Relaxed structures from a DFT study of these cases:
- the sublimation Ga2(C8H15N2)2(Me)4(s) → Ga2(C8H15N2)2(Me)4(g) (C8H15N2 has SMILES CC(C)(C)N=C1CCC[N-]1); molecular crystal, 4 formula units per primitive cell, hypothetical packing copied from the Al analogue
- the sublimation 1/2 Ga2(C8H15N2)2(Me)4(s) → GaC10H21N2(g) (C8H15N2 has SMILES CC(C)(C)N=C1CCC[N-]1); molecular crystal, 4 formula units per primitive cell, hypothetical packing copied from the Al analogue
- solid Ga2(C8H15N2)2(Me)4 (C8H15N2 has SMILES CC(C)(C)N=C1CCC[N-]1); molecular crystal, 4 formula units per primitive cell, hypothetical packing copied from the Al analogue
- gaseous Ga2(C8H15N2)2(Me)4 (C8H15N2 has SMILES CC(C)(C)N=C1CCC[N-]1); 4 formula units per primitive cell, hypothetical packing copied from the Al analogue
- gaseous GaC10H21N2, the monomer of Ga2(C8H15N2)2(Me)4 (C8H15N2 has SMILES CC(C)(C)N=C1CCC[N-]1); 4 formula units per primitive cell, hypothetical packing copied from the Al analogue

They can include metastable forms, forms that only their symmetry keeps from distorting, and reference structures, such as a clean host or a free molecule. Many lattices were held, and may come from another functional.

The crystal (GaC10H21N2), relaxed in rev-vdW-DF2 with the lattice free:
{"group": "P2_1/c", "cell": {"a": 8.025, "b": 17.907, "c": 16.384, "beta": 104.08}, "sites": [["C", "4e", 0.0279, 0.1837, 0.9913], ["C", "4e", 0.0313, 0.6153, 0.3256], ["C", "4e", 0.043, 0.0953, 0.4835], ["C", "4e", 0.1037, 0.1416, 0.7613], ["C", "4e", 0.149, 0.2248, 0.7575], ["C", "4e", 0.1821, 0.106, 0.6942], ["C", "4e", 0.2102, 0.1719, 0.6396], ["C", "4e", 0.2258, 0.0073, 0.062], ["C", "4e", 0.2388, 0.1046, 0.5131], ["C", "4e", 0.2945, 0.6896, 0.1784], ["C", "4e", 0.3023, 0.125, 0.4348], ["C", "4e", 0.3071, 0.663, 0.9094], ["C", "4e", 0.327, 0.0314, 0.5493], ["C", "4e", 0.3286, 0.5123, 0.7167], ["C", "4e", 0.3642, 0.0299, 0.1406], ["C", "4e", 0.3725, 0.7449, 0.736], ["C", "4e", 0.4128, 0.6235, 0.2124], ["C", "4e", 0.462, 0.5062, 0.3752], ["C", "4e", 0.4763, 0.192, 0.9866], ["C", "4e", 0.4841, 0.1499, 0.2014], ["Ga", "4e", 0.1259, 0.1656, 0.1133], ["Ga", "4e", 0.4902, 0.2314, 0.5755], ["H", "4e", 0.011, 0.053, 0.4333], ["H", "4e", 0.0152, 0.6488, 0.0416], ["H", "4e", 0.0164, 0.5781, 0.9657], ["H", "4e", 0.0204, 0.1317, 0.9547], ["H", "4e", 0.0275, 0.1069, 0.242], ["H", "4e", 0.0367, 0.6341, 0.7555], ["H", "4e", 0.0475, 0.2379, 0.2682], ["H", "4e", 0.0745, 0.5605, 0.3534], ["H", "4e", 0.0955, 0.0189, 0.0692], ["H", "4e", 0.1005, 0.0619, 0.6585], ["H", "4e", 0.101, 0.2253, 0.965], ["H", "4e", 0.1045, 0.7047, 0.5162], ["H", "4e", 0.1473, 0.6502, 0.3317], ["H", "4e", 0.1538, 0.1176, 0.8244], ["H", "4e", 0.1633, 0.6782, 0.1844], ["H", "4e", 0.1888, 0.6962, 0.8868], ["H", "4e", 0.2055, 0.0055, 0.2288], ["H", "4e", 0.2342, 0.5531, 0.5508], ["H", "4e", 0.2443, 0.0373, 0.0062], ["H", "4e", 0.2445, 0.1779, 0.4074], ["H", "4e", 0.2652, 0.0807, 0.3871], ["H", "4e", 0.2681, 0.2387, 0.8054], ["H", "4e", 0.2742, 0.7082, 0.7513], ["H", "4e", 0.2745, 0.0084, 0.5999], ["H", "4e", 0.2871, 0.7015, 0.1117], ["H", "4e", 0.2989, 0.6379, 0.9697], ["H", "4e", 0.3066, 0.6173, 0.8643], ["H", "4e", 0.309, 0.5112, 0.9993], ["H", "4e", 0.309, 0.0807, 0.7216], ["H", "4e", 0.3203, 0.5728, 0.703], ["H", "4e", 0.3408, 0.5719, 0.2161], ["H", "4e", 0.3524, 0.5195, 0.3224], ["H", "4e", 0.357, 0.1593, 0.973], ["H", "4e", 0.4145, 0.6534, 0.4924], ["H", "4e", 0.4303, 0.5041, 0.7744], ["H", "4e", 0.4414, 0.535, 0.4313], ["H", "4e", 0.443, 0.1305, 0.4497], ["H", "4e", 0.4549, 0.7093, 0.7066], ["H", "4e", 0.4615, 0.0545, 0.8865], ["H", "4e", 0.4659, 0.0402, 0.5739], ["H", "4e", 0.4905, 0.2187, 0.9279], ["H", "4e", 0.4966, 0.1109, 0.3266], ["N", "4e", 0.1765, 0.2362, 0.673], ["N", "4e", 0.2776, 0.1691, 0.5725], ["N", "4e", 0.3581, 0.1131, 0.1481], ["N", "4e", 0.4768, 0.7203, 0.3125]]}

A free molecule (20 C, 2 Ga, 42 H and 4 N atoms), relaxed in rev-vdW-DF2:
68
pbc="F F F"
H -2.023 -2.872 3.235
H -2.995 -1.392 3.051
H -3.724 -2.988 2.747
H -1.923 -3.599 -0.522
H -3.013 -4.339 0.684
H -1.28 -4.181 1.032
H -3.417 -1.632 -0.691
H -3.969 -0.767 0.77
H -4.494 -2.438 0.482
H -0.106 1.168 -3.666
H 1.522 0.444 -3.798
H 1.182 2.001 -4.579
H -0.466 3.284 -2.433
H 0.862 4.055 -3.344
H 0.845 4.123 -1.571
H 3.463 1.454 -2.473
H 3.279 3.038 -1.681
H 3.159 2.914 -3.446
H 2.113 3.765 -0.081
H 2.945 2.383 0.645
H 0.24 -1.963 3.295
H -0.143 -3.505 2.518
H 1.261 1.181 2.742
H -0.264 2.084 2.914
H 2.515 -0.684 1.927
H 3.103 -1.71 0.597
H 2.118 3.472 2.681
H 0.656 4.049 1.836
H 2.508 -2.862 3.041
H 2.061 -3.69 1.525
H -1.82 0.878 -1.933
H -2.343 2.346 -1.069
H -3.433 0.944 -1.168
H -2.215 0.798 3.248
H -3.699 0.918 2.274
H -2.603 2.305 2.379
H 3.712 -0.6 -1.395
H 3.099 -0.997 -3.017
H 3.109 -2.238 -1.754
H -1.395 -1.302 -2.044
H -0.292 -2.693 -2.19
H -0.299 -1.436 -3.448
C 0.979 1.859 -0.019
C -0.036 -1.734 1.185
N 0.164 1.421 0.944
N 1.029 -1.264 0.531
N -1.282 -1.374 0.871
N 0.979 1.334 -1.245
C -2.805 -2.391 2.634
C -2.136 -3.685 0.554
C -3.647 -1.742 0.379
C 0.971 1.389 -3.689
C 0.616 3.484 -2.435
C 2.913 2.405 -2.5
C 1.963 2.886 0.554
C 0.415 -2.572 2.388
C 0.597 1.924 2.252
C 2.258 -1.547 1.279
C 1.366 3.21 1.924
C 1.907 -2.778 2.125
C -2.431 -2.292 1.142
C 1.394 2.156 -2.425
C -2.379 1.243 -1.063
C -2.636 1.204 2.315
C 2.939 -1.164 -1.94
C -0.392 -1.609 -2.365
Ga -1.653 0.622 0.672
Ga 1.072 -0.699 -1.39

A free molecule (10 C, 1 Ga, 21 H and 2 N atoms), relaxed in rev-vdW-DF2:
34
pbc="F F F"
H 2.891 0.491 -1.259
H 2.079 -0.84 -2.08
H 3.816 -1.01 -1.624
H 3.265 -2.048 2.649
H 4.26 -2.671 1.302
H 2.719 -3.46 1.725
H 0.422 1.495 -2.962
H 0.647 2.828 -1.805
H -0.716 2.879 -2.965
H -1.514 -0.097 -2.708
H -2.646 1.285 -2.71
H -2.695 0.093 -1.388
H -0.935 3.043 0.212
H -2.447 2.095 0.238
H -2.172 3.286 -1.048
H -2.571 -0.099 0.709
H -1.686 0.756 1.988
H 0.321 -0.874 3.202
H 0.381 -2.509 2.496
H -2.057 -1.407 3.088
H -1.844 -2.277 1.544
N -0.067 0.599 -0.564
C -0.379 -0.07 0.485
N 0.55 -0.927 1.08
Ga 2.258 -1.307 0.4
C 2.84 -0.605 -1.322
C 3.231 -2.488 1.641
C -0.108 2.219 -2.325
C -2.024 0.639 -2.069
C -1.679 2.529 -0.417
C -1.663 -0.126 1.323
C 0.014 -1.485 2.327
C -1.504 -1.413 2.137
C -0.984 1.475 -1.301

A free molecule (10 C, 1 Ga, 21 H and 2 N atoms), relaxed in rev-vdW-DF2:
34
pbc="F F F"
H -1.393 3.175 -1.687
H -2.491 3.315 -0.296
H -2.471 1.816 -1.266
H 1.593 2.12 1.854
H 0.556 3.568 1.973
H 1.63 3.363 0.571
H 2.016 1.369 -1.671
H 0.699 0.913 -2.789
H 2.311 0.157 -2.947
H 2.089 -1.883 0.22
H 2.813 -0.259 0.088
H 3.125 -1.487 -1.173
H -0.403 -1.378 -2.587
H 0.238 -2.582 -1.435
H 1.216 -2.091 -2.834
H 0.034 -2.668 0.963
H -1.546 -2.416 0.194
H -3.116 -0.395 1.916
H -2.096 0.043 3.308
H -2.301 -2.618 2.517
H -0.766 -1.949 3.123
N 0.166 0.028 -0.349
C -0.532 -0.573 0.609
N -1.167 0.281 1.416
Ga -0.452 1.864 0.321
C -1.845 2.619 -0.852
C 0.977 2.826 1.277
C 1.567 0.531 -2.228
C 2.363 -1.084 -0.486
C 0.506 -1.728 -2.074
C -0.849 -2.015 0.952
C -2.079 -0.419 2.308
C -1.525 -1.862 2.33
C 1.133 -0.58 -1.263
